Relaxed structures from a DFT study of the gas-phase ligand exchange NbCl5 + Al(C2H5)3 → Nb(C2H5)Cl4 + Al(C2H5)2Cl

They can include metastable forms and fragments. Learned potentials proposed many of the starting structures.

A free molecule (2 C, 4 Cl, 5 H and 1 Nb atoms, singlet), relaxed in ωB97X-D3(BJ):
12
pbc="F F F"
Nb 0.998 0.161 1.006
C 0.144 -0.146 -0.931
H 0.479 0.656 -1.603
H 0.484 -1.114 -1.324
C -1.373 -0.117 -0.722
H -1.714 0.85 -0.32
H -1.891 -0.27 -1.684
H -1.709 -0.915 -0.041
Cl 0.829 2.399 0.464
Cl 0.842 -2.136 1.177
Cl 3.247 0.191 1.153
Cl -0.337 0.443 2.825

The products' complex (1 Al, 6 C, 5 Cl, 15 H and 1 Nb atoms, singlet), relaxed in ωB97X-D3(BJ):
28
pbc="F F F"
Nb 1.876 1.79 0.752
Cl -0.667 1.258 0.587
Cl 1.946 -0.758 0.856
Cl 1.263 1.732 2.973
Cl 1.54 3.992 0.413
Cl 4.127 1.72 0.95
Al -0.303 -0.977 0.437
C 1.624 1.468 -1.348
H 2.593 2.003 -1.5
H 1.816 0.408 -1.569
C 0.547 2.041 -2.252
H 0.863 1.986 -3.307
H 0.329 3.091 -2.013
H -0.386 1.469 -2.155
C -0.566 -1.519 -1.419
H -0.352 -2.601 -1.495
H 0.152 -1.03 -2.099
C -2.006 -1.241 -1.885
H -2.245 -0.165 -1.847
H -2.19 -1.577 -2.92
H -2.745 -1.752 -1.246
C -1.124 -1.877 1.953
H -0.807 -2.937 1.92
H -2.217 -1.903 1.775
C -0.83 -1.279 3.335
H -1.175 -0.235 3.405
H -1.317 -1.842 4.149
H 0.252 -1.267 3.548

An intermediate (1 Al, 6 C, 5 Cl, 15 H and 1 Nb atoms, singlet), relaxed in ωB97X-D3(BJ):
28
pbc="F F F"
Nb 1.675 2.068 0.073
Cl 1.881 3.897 1.418
Cl 0.354 3.173 -1.444
Cl 3.684 2.389 -0.94
Cl 1.628 0.118 -1.554
Cl 2.397 0.632 1.709
Al -0.081 -0.506 -0.237
C 0.507 -2.038 0.833
H 0.756 -1.764 1.87
H -0.374 -2.705 0.907
C 1.68 -2.809 0.208
H 1.921 -3.731 0.763
H 2.593 -2.193 0.182
H 1.469 -3.106 -0.834
C -1.681 -0.661 -1.352
H -2.562 -0.785 -0.693
H -1.579 -1.637 -1.865
C -1.947 0.439 -2.387
H -1.085 0.578 -3.06
H -2.824 0.221 -3.019
H -2.132 1.416 -1.911
C -0.459 1.343 0.817
H -0.145 2.328 1.231
H -1.289 1.62 0.152
C -0.984 0.573 2.044
H -1.699 1.202 2.597
H -1.531 -0.345 1.77
H -0.172 0.284 2.724

The reactants' complex (1 Al, 6 C, 5 Cl, 15 H and 1 Nb atoms, singlet), relaxed in ωB97X-D3(BJ):
28
pbc="F F F"
Nb 0.364 2.804 0.399
Cl -0.366 4.812 1.063
Cl 2.468 3.188 -0.328
Cl -1.53 1.386 0.853
Cl 1.082 2.33 2.539
Cl -0.536 3.142 -1.697
Al -0.614 -0.846 0.071
C -0.585 -1.902 1.72
H -0.231 -2.918 1.457
H -1.622 -2.051 2.074
C 0.28 -1.325 2.85
H 0.31 -1.974 3.742
H -0.092 -0.341 3.179
H 1.326 -1.175 2.529
C 1.006 0.249 -0.335
H 0.596 1.003 -1.042
H 1.245 0.675 0.663
C 2.291 -0.319 -0.934
H 2.088 -0.786 -1.911
H 2.709 -1.1 -0.279
H 3.074 0.443 -1.085
C -1.79 -1.293 -1.43
H -2.818 -1.446 -1.052
H -1.481 -2.287 -1.809
C -1.796 -0.276 -2.58
H -0.782 -0.11 -2.985
H -2.167 0.707 -2.247
H -2.43 -0.59 -3.427
